Relaxed structures from a DFT study of Al in place of Zr paired with a vacancy of O at the 180° domain wall on (100) in polar orthorhombic (Pca21) ZrO2

They can include metastable forms and reference structures, such as a clean host or a free molecule. Learned potentials proposed many of the starting structures, and made any amorphous part.

The defect with the wall at one place (AlO127Zr63, charge +1), relaxed in r2SCAN+rVV10:
191
Lattice="5.0826 5.0604 0 -5.0826 5.0604 0 0.0006 -0.3005 42.2086" pbc="T T T"
O -1.271 3.913 0.112
O 3.812 3.914 0.11
O 1.234 6.165 0.447
O -3.85 6.163 0.451
Zr -0.186 2.45 1.158
Zr -0.186 7.511 1.157
Zr -2.693 4.809 1.461
Zr 2.389 4.81 1.461
O -1.041 5.915 2.092
O 4.041 5.915 2.093
O 1.113 3.442 2.47
O 1.113 8.502 2.47
O -1.44 3.473 2.752
O -1.44 8.534 2.751
O -3.521 5.85 3.177
O 1.561 5.851 3.176
Zr -0.182 4.814 3.8
Zr -0.182 9.874 3.8
Zr 2.369 2.423 4.106
Zr 2.369 7.483 4.106
O -0.936 1.409 4.689
O -0.936 6.47 4.688
O 1.102 3.788 5.133
O 1.102 8.848 5.133
O -1.44 3.788 5.393
O 3.643 3.788 5.392
O -3.464 6.463 5.853
O 1.619 6.462 5.853
Zr -0.181 2.421 6.443
Zr -0.181 7.482 6.443
Zr -2.719 4.79 6.755
Zr 2.364 4.79 6.755
O -0.914 5.798 7.318
O 4.168 5.798 7.318
O 1.105 3.416 7.792
O 1.105 8.476 7.792
O -1.439 3.417 8.041
O -1.439 8.477 8.04
O -3.461 5.793 8.51
O 1.622 5.793 8.51
Zr -0.176 4.772 9.088
Zr -0.176 9.833 9.088
Zr 2.361 2.408 9.4
Zr 2.361 7.468 9.4
O -0.93 1.377 9.976
O -0.93 6.437 9.976
O 1.096 3.76 10.441
O 1.096 8.82 10.441
O -1.441 3.755 10.703
O 3.641 3.755 10.703
O -3.482 6.431 11.139
O 1.6 6.431 11.139
Zr -0.182 2.375 11.738
Zr -0.182 7.436 11.738
Zr -2.734 4.769 12.043
Zr 2.348 4.769 12.043
O -0.99 5.802 12.661
O 4.093 5.802 12.661
O 1.096 3.409 13.078
O 1.096 8.469 13.077
O -1.44 3.386 13.367
O -1.44 8.446 13.366
O -3.598 5.843 13.732
O 1.484 5.843 13.732
Zr -0.158 4.735 14.389
Zr -0.158 9.795 14.388
Zr 2.353 2.364 14.68
Zr 2.353 7.424 14.68
O -1.333 6.063 15.392
O 3.75 6.063 15.392
O -3.839 3.798 15.717
O 1.244 3.798 15.718
O -1.279 3.583 16.007
O -1.279 8.643 16.006
O 1.3 1.322 16.344
O 1.301 6.382 16.345
Zr -2.39 5.019 17.025
Zr 2.694 5.019 17.025
Zr 0.119 2.65 17.316
Zr 0.118 7.709 17.317
O -1.517 1.535 18.004
O -1.518 6.594 18.005
O -3.679 3.992 18.357
O 1.403 3.993 18.359
O -1.133 3.974 18.649
O 3.949 3.975 18.645
O 0.954 1.58 19.072
O 0.952 6.64 19.076
Zr -2.384 2.608 19.661
Zr 2.698 2.611 19.662
Zr -4.936 5.006 19.965
Zr 0.147 5 19.968
O -1.63 6.016 20.601
O 3.45 6.012 20.595
O -3.676 3.63 21.018
O 1.407 3.628 21.026
O -1.132 3.617 21.288
O -1.132 8.673 21.278
O 0.896 0.942 21.756
O 0.897 5.999 21.759
Zr -2.393 4.972 22.303
Zr 2.69 4.975 22.304
Zr 0.141 2.612 22.631
Zr 0.146 7.668 22.603
O -1.662 1.59 23.228
O -1.637 6.632 23.239
O -3.668 3.945 23.672
O 1.408 3.968 23.694
O 3.944 3.969 23.909
O -1.135 3.971 23.951
O 0.9 1.574 24.397
O 0.866 6.66 24.428
Zr 2.694 2.59 24.931
Zr -2.402 2.59 24.969
Zr -4.908 4.923 25.237
Zr 0.143 4.987 25.29
O -1.693 5.959 25.922
O 3.47 5.961 25.879
O -3.646 3.635 26.332
O 1.414 3.611 26.318
O -1.141 3.613 26.58
O -1.064 8.555 26.565
O 0.886 0.923 26.985
O 0.929 6.051 27.074
Zr 2.683 4.913 27.537
Zr -2.451 5.019 27.61
Al 0.1 7.564 27.622
Zr 0.046 2.541 27.83
O -1.643 1.518 28.529
O -1.232 6.576 28.541
O 1.238 3.886 28.945
O 1.115 8.328 28.978
O -1.346 3.924 29.19
O 3.747 4.051 29.165
O 1.244 1.213 29.418
Zr -2.318 7.571 30.117
Zr -2.406 2.501 30.27
Zr -4.921 4.822 30.398
Zr 0.042 4.776 30.516
O -1.546 5.955 31.13
O 3.614 5.961 31.07
O 1.414 3.527 31.524
O -3.622 3.618 31.539
O -1.104 3.545 31.744
O 1.108 6.129 31.745
O -1.093 8.58 31.714
O 0.954 0.877 32.173
Zr 2.753 4.888 32.745
Zr -2.398 4.945 32.835
Zr 0.203 2.49 33.121
Zr 0.207 7.597 33.086
O -1.611 1.5 33.644
O -1.551 6.574 33.672
O 1.453 3.904 34.106
O -3.645 3.873 34.151
O 4.005 3.893 34.329
O -1.1 3.868 34.376
O 0.968 6.495 34.702
O 0.98 1.479 34.811
Zr -2.349 2.501 35.429
Zr 2.756 2.532 35.433
Zr 0.191 4.869 35.735
Zr -4.882 4.877 35.752
O -1.589 5.911 36.292
O 3.495 5.896 36.287
O -3.636 3.493 36.759
O 1.45 3.504 36.756
O -1.088 3.52 37.019
O -1.087 8.582 37.009
O 0.961 0.833 37.444
O 0.973 5.915 37.406
Zr -2.351 4.875 38.081
Zr 2.725 4.879 38.08
Zr 0.196 2.479 38.387
Zr 0.199 7.541 38.388
O -1.548 1.452 38.955
O -1.543 6.51 38.957
O -3.63 3.832 39.399
O 1.45 3.834 39.394
O -1.099 3.852 39.68
O 3.984 3.855 39.675
O 1.062 1.382 40.034
O 1.064 6.435 40.022
Zr -2.38 2.496 40.725
Zr 2.704 2.497 40.724
Zr -4.882 4.854 41.028
Zr 0.199 4.853 41.029
O -1.211 1.145 41.677
O -1.21 6.206 41.676
O 1.288 3.388 42.036
O 1.287 8.447 42.036

The defect with the wall at one place (AlO127Zr63, charge +1), relaxed in r2SCAN+rVV10:
191
Lattice="5.0826 5.0604 0 -5.0826 5.0604 0 0.0006 -0.3005 42.2086" pbc="T T T"
O -1.22 3.838 0.154
O -1.219 8.898 0.154
O -3.794 6.102 0.488
O 1.288 6.102 0.488
Zr -0.106 2.402 1.17
Zr -0.107 7.462 1.171
Zr -2.611 4.773 1.459
Zr 2.473 4.774 1.458
O -0.971 5.88 2.153
O 4.114 5.88 2.154
O 1.199 3.418 2.496
O 1.198 8.478 2.501
O -1.349 3.437 2.787
O -1.35 8.5 2.787
O -3.439 5.829 3.215
O 1.647 5.83 3.214
Zr -0.09 4.792 3.802
Zr -0.093 9.855 3.801
Zr -2.617 7.457 4.103
Zr 2.465 7.458 4.103
O -0.848 1.383 4.743
O -0.836 6.451 4.734
O 1.211 3.768 5.148
O 1.207 8.829 5.161
O -1.334 3.784 5.423
O 3.751 3.78 5.423
O -3.362 6.445 5.893
O 1.714 6.455 5.895
Zr -0.065 2.423 6.444
Zr -0.069 7.481 6.437
Zr -2.615 4.773 6.749
Zr 2.487 4.793 6.75
O -0.791 0.752 7.377
O -0.832 5.818 7.36
O 1.232 3.433 7.785
O 1.211 8.487 7.825
O -1.325 3.406 8.074
O -1.315 8.508 8.071
O 1.744 5.816 8.548
O -3.341 5.792 8.564
Zr -0.056 4.804 9.063
Zr -0.051 9.853 9.097
Zr -2.542 7.452 9.381
Zr 2.459 7.488 9.417
O -0.753 6.466 9.999
O -0.923 1.326 10.087
O 1.276 3.786 10.378
O -3.85 3.785 10.479
O -1.309 3.835 10.704
O -1.205 8.711 10.781
O -3.441 6.517 11.152
O 1.637 6.494 11.273
Al 0.027 7.353 11.527
Zr -0.058 2.543 11.731
Zr 2.598 4.796 11.826
Zr -2.719 4.834 11.983
O -0.815 6.118 12.628
O -1.039 1.029 12.687
O 1.071 3.861 13.029
O 1.021 8.49 13.084
O -1.475 3.672 13.319
O 3.497 3.793 13.454
O -3.54 5.993 13.711
Zr -0.338 5.036 14.342
Zr 4.823 5.016 14.362
Zr 2.275 2.642 14.63
Zr -2.777 2.798 14.706
O -1.073 1.628 15.234
O -1.081 6.683 15.239
O 0.986 3.999 15.643
O -4.065 4.034 15.755
O -1.563 4.034 15.893
O 3.552 3.983 15.979
O 1.42 6.546 16.059
O 1.493 1.633 16.392
Zr -0.268 2.639 16.982
Zr -0.291 7.701 16.983
Zr 2.259 5.003 17.269
Zr -2.84 5.052 17.337
O -1.038 0.977 17.832
O -1.026 6.027 17.837
O 1.012 3.656 18.312
O 1.008 8.694 18.323
O -1.533 3.662 18.539
O 3.54 3.658 18.556
O 1.507 6.083 18.928
O -3.569 6.04 19.036
Zr -0.268 5.021 19.614
Zr 4.795 5.012 19.627
Zr -2.809 2.657 19.934
Zr 2.277 2.655 19.946
O -1.004 1.642 20.467
O -0.996 6.707 20.464
O 1.026 4.041 20.949
O -4.063 4.034 20.959
O -1.52 4.019 21.183
O 3.562 4.016 21.194
O 1.542 6.694 21.637
O 1.548 1.653 21.669
Zr -0.254 2.667 22.262
Zr -0.25 7.724 22.264
Zr -2.793 5.03 22.574
Zr 2.29 5.03 22.579
O -0.99 0.989 23.117
O -0.988 6.045 23.116
O 1.034 3.662 23.594
O 1.037 8.719 23.594
O -1.504 3.675 23.842
O 3.58 3.676 23.845
O -3.537 6.052 24.284
O 1.542 6.059 24.276
Zr -0.235 5.04 24.907
Zr 4.849 5.04 24.908
Zr -2.78 2.649 25.215
Zr 2.303 2.647 25.214
O -1.026 1.627 25.788
O -1.026 6.687 25.788
O -4.027 4.015 26.228
O 1.056 4.015 26.226
O -1.478 4.032 26.503
O 3.605 4.031 26.505
O 1.45 1.57 26.87
O 1.45 6.629 26.867
Zr -0.189 2.686 27.549
Zr -0.189 7.746 27.55
Zr -2.764 5.047 27.849
Zr 2.319 5.047 27.849
O -1.355 1.341 28.51
O -1.355 6.401 28.511
O 1.226 3.593 28.863
O 1.226 8.653 28.863
O -1.296 3.816 29.145
O 3.787 3.816 29.145
O -3.795 6.072 29.482
O 1.287 6.072 29.481
Zr -2.385 2.364 30.186
Zr -2.385 7.424 30.187
Zr -4.956 4.726 30.484
Zr 0.127 4.727 30.484
O -1.515 5.84 31.127
O 3.568 5.84 31.127
O 1.411 3.374 31.501
O 1.411 8.434 31.501
O -1.122 3.401 31.784
O -1.122 8.461 31.784
O -4.114 5.787 32.199
O 0.968 5.787 32.199
Zr -2.369 4.759 32.822
Zr 2.713 4.759 32.822
Zr 0.168 2.363 33.125
Zr 0.168 7.423 33.125
O -1.603 6.409 33.721
O 3.48 6.409 33.721
O -3.65 3.735 34.156
O 1.433 3.735 34.156
O -1.106 3.737 34.422
O 3.977 3.737 34.422
O 0.938 1.351 34.867
O 0.938 6.411 34.867
Zr -2.36 2.38 35.464
Zr -2.36 7.44 35.464
Zr -4.897 4.745 35.767
Zr 0.185 4.745 35.767
O -1.593 5.779 36.356
O 3.49 5.78 36.356
O -3.633 3.393 36.807
O 1.449 3.393 36.807
O -1.092 3.394 37.076
O -1.092 8.454 37.076
O 0.963 0.721 37.499
O 0.963 5.781 37.499
Zr -2.346 4.771 38.107
Zr 2.736 4.771 38.107
Zr 0.21 2.376 38.407
Zr 0.21 7.436 38.407
O -1.523 1.334 39.031
O -1.523 6.394 39.031
O -3.614 3.724 39.443
O 1.468 3.724 39.442
O -1.08 3.751 39.732
O 4.003 3.751 39.732
O 1.085 1.288 40.089
O 1.086 6.349 40.089
Zr -2.351 2.39 40.751
Zr -2.351 7.451 40.751
Zr -4.858 4.763 41.039
Zr 0.224 4.763 41.038
O -1.174 1.059 41.756
O -1.174 6.12 41.756
O 1.336 3.329 42.075
O 1.336 8.389 42.077

The defect with the wall at one place (AlO127Zr63, charge +1), relaxed in r2SCAN+rVV10:
191
Lattice="5.0826 5.0604 0 -5.0826 5.0604 0 0.0006 -0.3005 42.2086" pbc="T T T"
O -1.281 3.915 0.13
O 3.802 3.915 0.129
O -3.861 6.164 0.473
O 1.221 6.164 0.473
Zr -0.193 2.454 1.167
Zr -0.193 7.514 1.167
Zr -2.698 4.813 1.47
Zr 2.384 4.813 1.47
O -1.048 5.919 2.118
O 4.034 5.919 2.118
O 1.108 3.446 2.487
O 1.108 8.507 2.487
O -1.444 3.477 2.769
O -1.444 8.537 2.769
O -3.524 5.853 3.2
O 1.558 5.854 3.2
Zr -0.184 4.818 3.809
Zr -0.184 9.878 3.809
Zr 2.368 2.426 4.114
Zr 2.368 7.487 4.114
O -0.937 1.412 4.712
O -0.938 6.472 4.712
O 1.102 3.79 5.15
O 1.102 8.85 5.15
O -1.438 3.793 5.411
O 3.644 3.793 5.411
O -3.462 6.467 5.875
O 1.62 6.467 5.875
Zr -0.178 2.425 6.452
Zr -0.178 7.486 6.452
Zr -2.715 4.794 6.764
Zr 2.367 4.794 6.763
O -0.911 5.803 7.341
O 4.171 5.803 7.341
O 1.11 3.422 7.81
O 1.11 8.483 7.809
O -1.433 3.42 8.059
O -1.433 8.48 8.059
O -3.455 5.798 8.532
O 1.627 5.798 8.532
Zr -0.169 4.778 9.096
Zr -0.169 9.838 9.096
Zr 2.368 2.413 9.409
Zr 2.368 7.473 9.409
O -0.923 1.381 9.999
O -0.924 6.44 10
O 1.105 3.763 10.458
O 1.105 8.823 10.456
O -1.431 3.761 10.722
O 3.651 3.762 10.721
O -3.473 6.437 11.162
O 1.61 6.436 11.161
Zr -0.171 2.382 11.746
Zr -0.171 7.442 11.746
Zr -2.721 4.775 12.051
Zr 2.36 4.774 12.052
O -0.978 5.811 12.69
O 4.103 5.812 12.686
O 1.11 3.415 13.095
O 1.111 8.475 13.089
O -1.423 3.393 13.387
O -1.425 8.452 13.384
O -3.579 5.844 13.757
O 1.501 5.845 13.757
Zr -0.144 4.742 14.402
Zr -0.144 9.8 14.395
Zr 2.368 2.368 14.69
Zr 2.374 7.428 14.686
O -1.3 6.08 15.433
O 3.777 6.073 15.421
O -3.827 3.798 15.722
O 1.256 3.801 15.733
O -1.268 3.59 16.034
O -1.269 8.646 16.026
O 1.333 1.333 16.367
O 1.329 6.387 16.366
Zr -2.376 5.021 17.041
Zr 2.711 5.022 17.041
Zr 0.133 2.651 17.334
Zr 0.128 7.698 17.305
O -1.487 1.52 18.045
O -1.469 6.56 18.069
O -3.668 3.969 18.344
O 1.414 3.995 18.375
O -1.122 3.967 18.695
O 3.955 3.962 18.66
O 1.006 1.559 19.059
O 0.981 6.644 19.093
Zr -2.377 2.605 19.695
Zr 2.715 2.605 19.668
Zr -4.895 4.975 19.941
Zr 0.148 5.043 19.996
O -1.633 6.014 20.693
O 3.53 6.015 20.652
O -3.603 3.722 20.993
O 1.431 3.672 21.008
O -1.123 3.649 21.316
O -1.038 8.587 21.316
O 0.94 0.994 21.678
O 0.962 6.12 21.773
Zr 2.688 4.94 22.261
Zr -2.448 5.022 22.33
Al 0.066 7.564 22.387
Zr 0.042 2.557 22.552
O -1.628 1.53 23.276
O -1.195 6.563 23.323
O 1.222 3.923 23.655
O 1.121 8.376 23.675
O -1.364 3.939 23.919
O 3.734 4.056 23.896
O 1.229 1.242 24.14
Zr -2.343 7.596 24.857
Zr -2.422 2.527 25.001
Zr -4.942 4.854 25.122
Zr 0.013 4.817 25.227
O 3.591 5.982 25.799
O -1.579 5.978 25.867
O 1.391 3.563 26.243
O -3.645 3.648 26.259
O -1.114 8.604 26.439
O -1.124 3.572 26.463
O 1.081 6.163 26.467
O 0.928 0.907 26.902
Zr 2.732 4.915 27.471
Zr -2.418 4.97 27.562
Zr 0.18 2.523 27.845
Zr 0.184 7.627 27.814
O -1.646 1.54 28.36
O -1.584 6.611 28.393
O 1.432 3.934 28.835
O -3.667 3.902 28.881
O 3.986 3.929 29.045
O -1.118 3.903 29.091
O 0.93 6.53 29.439
O 0.939 1.517 29.548
Zr -2.367 2.532 30.149
Zr 2.734 2.56 30.153
Zr -4.906 4.906 30.482
Zr 0.168 4.897 30.467
O -1.638 5.919 30.997
O 3.445 5.904 30.991
O -3.655 3.512 31.495
O 1.431 3.524 31.492
O -1.106 3.535 31.719
O -1.104 8.597 31.711
O 0.9 0.84 32.206
O 0.91 5.92 32.171
Zr -2.368 4.888 32.794
Zr 2.71 4.89 32.793
Zr 0.17 2.524 33.117
Zr 0.173 7.584 33.119
O -1.646 1.515 33.636
O -1.641 6.573 33.638
O -3.648 3.893 34.141
O 1.432 3.896 34.137
O -1.109 3.88 34.369
O 3.973 3.881 34.365
O 0.9 1.509 34.846
O 0.903 6.562 34.836
Zr -2.369 2.514 35.442
Zr 2.714 2.514 35.441
Zr -4.907 4.879 35.755
Zr 0.175 4.878 35.757
O -1.631 5.893 36.297
O 3.451 5.892 36.296
O -3.648 3.503 36.78
O 1.435 3.505 36.78
O -1.106 3.517 37.031
O -1.105 8.577 37.03
O 0.93 0.83 37.468
O 0.931 5.893 37.466
Zr -2.374 4.876 38.091
Zr 2.709 4.875 38.09
Zr 0.179 2.484 38.399
Zr 0.179 7.545 38.399
O -1.569 1.455 38.973
O -1.569 6.515 38.973
O -3.646 3.834 39.419
O 1.437 3.834 39.419
O -1.114 3.857 39.696
O 3.969 3.857 39.696
O 1.042 1.386 40.058
O 1.042 6.446 40.057
Zr -2.393 2.495 40.735
Zr 2.69 2.495 40.735
Zr -4.896 4.853 41.04
Zr 0.187 4.853 41.039
O -1.226 1.144 41.701
O -1.226 6.205 41.701
O 1.277 3.391 42.056
O 1.277 8.451 42.056

The defect with the wall at one place (AlO127Zr63, charge +1), relaxed in r2SCAN+rVV10:
191
Lattice="5.0826 5.0604 0 -5.0826 5.0604 0 0.0006 -0.3005 42.2086" pbc="T T T"
O -1.285 3.905 0.132
O 3.798 3.905 0.131
O -3.861 6.168 0.459
O 1.222 6.169 0.458
Zr -0.175 2.47 1.169
Zr -0.175 7.53 1.169
Zr -2.684 4.84 1.463
Zr 2.398 4.84 1.463
O -1.039 5.946 2.119
O 4.043 5.946 2.119
O 1.119 3.487 2.484
O 1.119 8.547 2.484
O -1.429 3.511 2.772
O -1.429 8.572 2.772
O -3.511 5.902 3.192
O 1.572 5.902 3.192
Zr -0.173 4.868 3.808
Zr 4.91 4.868 3.808
Zr 2.382 2.475 4.114
Zr 2.382 7.535 4.114
O -0.916 1.472 4.712
O -0.916 6.532 4.712
O 1.123 3.854 5.149
O 1.123 8.914 5.149
O -1.422 3.859 5.409
O 3.661 3.859 5.409
O -3.442 6.537 5.88
O 1.64 6.537 5.88
Zr -0.155 2.507 6.452
Zr -0.155 7.567 6.452
Zr -2.689 4.869 6.766
Zr 2.393 4.869 6.766
O -0.884 5.885 7.339
O 4.199 5.885 7.338
O 1.131 3.512 7.815
O 1.131 8.572 7.815
O -1.409 3.51 8.056
O -1.409 8.57 8.056
O -3.416 5.89 8.543
O 1.667 5.89 8.543
Zr -0.146 4.884 9.095
Zr 4.937 4.884 9.095
Zr 2.397 2.514 9.414
Zr 2.396 7.575 9.415
O -0.872 1.508 9.988
O -0.872 6.568 9.99
O -3.944 3.887 10.467
O 1.139 3.887 10.466
O -1.402 3.889 10.709
O 3.68 3.889 10.708
O -3.416 6.574 11.192
O 1.666 6.574 11.192
Zr -0.135 2.53 11.742
Zr -0.136 7.591 11.743
Zr -2.681 4.894 12.059
Zr 2.401 4.895 12.057
O -0.888 0.866 12.654
O -0.887 5.927 12.658
O 1.14 3.543 13.11
O 1.142 8.601 13.112
O -1.394 3.542 13.377
O -1.394 8.601 13.374
O -3.438 5.929 13.818
O 1.648 5.929 13.821
Zr -0.131 4.918 14.397
Zr 4.949 4.92 14.393
Zr 2.395 2.532 14.7
Zr 2.402 7.59 14.705
O -0.94 1.481 15.355
O -0.948 6.538 15.364
O -3.931 3.894 15.748
O 1.151 3.89 15.741
O -1.379 3.9 16.047
O 3.699 3.907 16.04
O 1.565 1.473 16.415
O 1.54 6.527 16.415
Zr -0.114 7.618 17.046
Zr -0.101 2.552 17.064
Zr -2.663 4.936 17.335
Zr 2.414 4.944 17.336
O -1.256 1.224 18.108
O -1.22 6.263 18.144
O 1.271 3.534 18.371
O 1.278 8.569 18.369
O -1.252 3.718 18.698
O 3.824 3.716 18.688
O -3.715 5.988 18.966
O 1.389 5.991 19.02
Zr -2.37 2.312 19.723
Zr -2.378 7.361 19.694
Zr 0.167 9.729 19.938
Zr 0.119 4.747 19.954
O -1.516 5.8 20.763
O 3.671 5.823 20.759
O 1.458 3.439 20.962
O -3.567 3.484 20.982
O -1.096 3.408 21.32
O -1.016 8.331 21.347
O -4.033 5.872 21.591
O 1.025 5.915 21.717
Zr 2.67 4.686 22.254
Zr -2.424 4.781 22.322
Al 0.063 7.275 22.412
Zr 0.009 2.241 22.533
O 3.457 6.323 23.323
O -1.099 6.259 23.413
O 1.164 3.669 23.607
O 1.085 8.128 23.684
O -1.424 3.695 23.918
O 3.679 3.803 23.908
O -3.842 6.032 24.087
Zr -2.413 7.388 24.881
Zr -2.474 2.313 25.028
Zr 0.096 9.702 25.11
Zr -0.061 4.657 25.158
O 3.584 5.789 25.814
O -1.616 5.799 25.886
O 1.349 3.41 26.203
O -3.685 3.483 26.263
O -1.165 3.404 26.45
O 1.055 6.005 26.422
O -1.158 8.416 26.443
O 0.918 0.764 26.862
Zr 2.689 4.747 27.459
Zr -2.45 4.804 27.562
Zr 0.138 2.358 27.818
Zr 0.149 7.455 27.804
O 3.399 6.441 28.348
O -1.611 6.446 28.397
O 1.385 3.772 28.811
O -3.713 3.745 28.873
O 3.945 3.774 29.04
O -1.158 3.748 29.086
O 0.908 6.369 29.426
O 0.909 1.36 29.526
Zr -2.406 2.39 30.142
Zr -2.39 7.479 30.142
Zr -4.944 4.763 30.473
Zr 0.127 4.754 30.458
O -1.668 5.788 30.993
O 3.417 5.772 30.984
O 1.395 3.397 31.479
O 1.394 8.445 31.487
O -1.143 3.407 31.717
O -1.142 8.468 31.706
O 0.867 0.72 32.193
O 0.876 5.799 32.159
Zr -2.398 4.776 32.789
Zr 2.68 4.778 32.785
Zr 0.14 2.407 33.109
Zr 0.143 7.468 33.111
O -1.671 6.463 33.635
O 3.407 6.465 33.631
O -3.68 3.789 34.133
O 1.4 3.791 34.126
O -1.137 3.777 34.367
O 3.945 3.779 34.362
O 0.877 1.409 34.838
O 0.88 6.463 34.829
Zr -2.4 2.427 35.438
Zr 2.683 2.428 35.436
Zr -4.936 4.789 35.752
Zr 0.145 4.788 35.753
O -1.651 5.815 36.294
O 3.431 5.814 36.293
O -3.672 3.428 36.775
O 1.411 3.43 36.774
O -1.133 3.443 37.032
O -1.133 8.503 37.03
O 0.906 0.762 37.463
O 0.907 5.824 37.46
Zr -2.393 4.817 38.089
Zr 2.69 4.816 38.088
Zr 0.161 2.422 38.396
Zr 0.162 7.484 38.396
O -1.585 1.393 38.979
O -1.584 6.454 38.98
O -3.667 3.785 39.412
O 1.416 3.785 39.411
O -1.131 3.804 39.699
O 3.952 3.804 39.698
O 1.03 1.345 40.053
O 1.03 6.405 40.052
Zr -2.413 2.457 40.741
Zr 2.67 2.457 40.741
Zr -4.919 4.826 41.034
Zr 0.164 4.826 41.034
O -1.23 1.13 41.712
O -1.23 6.19 41.712
O 1.274 3.389 42.052
O 1.274 8.449 42.052

The defect with the wall at one place (AlO127Zr63, charge +1), relaxed in r2SCAN+rVV10:
191
Lattice="5.0826 5.0604 0 -5.0826 5.0604 0 0.0006 -0.3005 42.2086" pbc="T T T"
O -1.281 3.914 0.131
O 3.801 3.914 0.131
O -3.859 6.164 0.477
O 1.223 6.164 0.477
Zr -0.192 2.453 1.167
Zr -0.192 7.513 1.167
Zr -2.697 4.812 1.47
Zr 2.386 4.812 1.47
O -1.043 5.915 2.119
O 4.039 5.915 2.119
O 1.11 3.444 2.492
O 1.11 8.505 2.492
O -1.442 3.472 2.765
O -1.442 8.532 2.765
O -3.517 5.849 3.204
O 1.565 5.849 3.204
Zr -0.183 4.816 3.805
Zr -0.183 9.876 3.805
Zr 2.371 2.426 4.112
Zr 2.371 7.487 4.112
O -0.928 1.416 4.707
O -0.928 6.476 4.707
O 1.105 3.79 5.154
O 1.105 8.851 5.154
O -1.436 3.796 5.4
O 3.647 3.796 5.4
O -3.449 6.471 5.88
O 1.633 6.471 5.88
Zr -0.175 2.425 6.443
Zr -0.175 7.486 6.443
Zr -2.711 4.79 6.758
Zr 2.372 4.79 6.758
O -0.893 5.791 7.327
O 4.19 5.791 7.327
O 1.113 3.417 7.813
O 1.113 8.477 7.813
O -1.431 3.411 8.038
O -1.431 8.472 8.038
O -3.43 5.785 8.541
O 1.652 5.785 8.541
Zr -0.166 4.774 9.079
Zr -0.166 9.835 9.079
Zr 2.377 2.414 9.4
Zr 2.377 7.474 9.401
O -0.885 1.402 9.966
O -0.886 6.463 9.966
O 1.111 3.771 10.463
O 1.111 8.831 10.463
O -1.427 3.774 10.683
O 3.655 3.775 10.682
O -3.422 6.458 11.188
O 1.661 6.458 11.188
Zr -0.165 2.394 11.719
Zr -0.166 7.454 11.719
Zr -2.708 4.761 12.04
Zr 2.374 4.76 12.04
O -0.883 5.762 12.616
O 4.198 5.763 12.616
O 1.115 3.386 13.105
O 1.116 8.446 13.105
O -1.426 3.381 13.332
O -1.426 8.441 13.329
O -3.433 5.754 13.827
O 1.652 5.754 13.83
Zr -0.159 4.743 14.363
Zr -0.161 9.803 14.359
Zr 2.374 2.385 14.678
Zr 2.374 7.444 14.677
O -0.908 1.352 15.277
O -0.905 6.413 15.277
O 1.112 3.732 15.743
O 1.11 8.792 15.744
O -1.424 3.734 15.994
O 3.657 3.738 15.988
O -3.452 6.407 16.447
O 1.628 6.414 16.455
Zr -0.162 2.345 17.005
Zr -0.168 7.412 17.006
Zr -2.716 4.732 17.317
Zr 2.377 4.752 17.32
O -0.961 5.77 17.972
O 4.135 5.769 17.964
O 1.12 3.385 18.367
O 1.118 8.431 18.371
O -1.416 8.415 18.64
O -1.415 3.339 18.66
O -3.554 5.815 19.031
O 1.536 5.801 19.07
Zr -0.133 4.685 19.643
Zr -0.123 9.751 19.658
Zr 2.37 2.339 19.926
Zr 2.372 7.414 19.999
O 3.824 6.041 20.744
O -1.194 6.104 20.724
O -3.751 3.867 20.933
O 1.265 3.762 20.987
O -1.276 3.586 21.307
O -1.209 8.538 21.286
O 1.451 1.349 21.668
O 1.298 6.442 21.725
Al -0.311 7.123 21.983
Zr 2.729 4.96 22.294
Zr -2.551 4.826 22.415
Zr 0.09 2.582 22.549
O -1.555 1.485 23.306
O -1.145 6.398 23.372
O 1.283 4.074 23.618
O -3.706 3.727 23.732
O -1.185 3.833 23.911
O 3.809 3.982 23.892
O 1.07 1.442 24.209
Zr 2.738 2.553 24.872
Zr -2.35 2.585 25.007
Zr -4.931 4.88 25.14
Zr 0.037 4.855 25.228
O -1.654 5.942 25.834
O 3.511 5.963 25.806
O 1.4 3.556 26.234
O -3.656 3.592 26.295
O -1.112 3.587 26.473
O -1.116 8.605 26.455
O 0.998 6.115 26.587
O 0.888 0.877 26.936
Zr 2.72 4.917 27.487
Zr -2.423 4.961 27.577
Zr 0.176 7.64 27.845
Zr 0.173 2.524 27.862
O -1.66 1.551 28.373
O -1.617 6.617 28.39
O 1.418 3.936 28.85
O -3.672 3.919 28.915
O -1.125 3.909 29.1
O 3.971 3.932 29.07
O 0.91 6.55 29.488
O 0.914 1.53 29.574
Zr -2.373 2.537 30.167
Zr 2.721 2.56 30.167
Zr -4.916 4.907 30.502
Zr 0.161 4.901 30.481
O -1.653 5.917 31.007
O 3.431 5.905 31.009
O -3.662 3.513 31.52
O 1.424 3.526 31.509
O -1.113 3.536 31.732
O -1.112 8.597 31.727
O 0.89 0.841 32.225
O 0.894 5.914 32.197
Zr -2.375 4.889 32.808
Zr 2.702 4.892 32.807
Zr 0.163 2.527 33.13
Zr 0.166 7.587 33.132
O -1.654 1.519 33.65
O -1.651 6.577 33.651
O -3.654 3.896 34.16
O 1.426 3.896 34.153
O -1.115 3.883 34.381
O 3.967 3.884 34.378
O 0.89 1.512 34.861
O 0.895 6.567 34.853
Zr -2.374 2.516 35.453
Zr 2.708 2.515 35.451
Zr -4.912 4.879 35.766
Zr 0.17 4.879 35.767
O -1.638 5.893 36.308
O 3.445 5.892 36.308
O -3.653 3.504 36.795
O 1.43 3.505 36.794
O -1.11 3.516 37.04
O -1.11 8.576 37.039
O 0.925 0.829 37.48
O 0.925 5.891 37.478
Zr -2.377 4.876 38.099
Zr 2.706 4.876 38.098
Zr 0.176 2.485 38.406
Zr 0.177 7.546 38.406
O -1.573 1.456 38.983
O -1.572 6.516 38.983
O -3.648 3.834 39.43
O 1.435 3.834 39.429
O -1.116 3.858 39.702
O 3.966 3.858 39.702
O 1.039 1.387 40.066
O 1.039 6.447 40.066
Zr -2.394 2.494 40.739
Zr 2.688 2.494 40.739
Zr -4.897 4.852 41.044
Zr 0.186 4.852 41.044
O -1.227 1.143 41.709
O -1.227 6.204 41.709
O 1.276 3.39 42.064
O 1.276 8.45 42.064
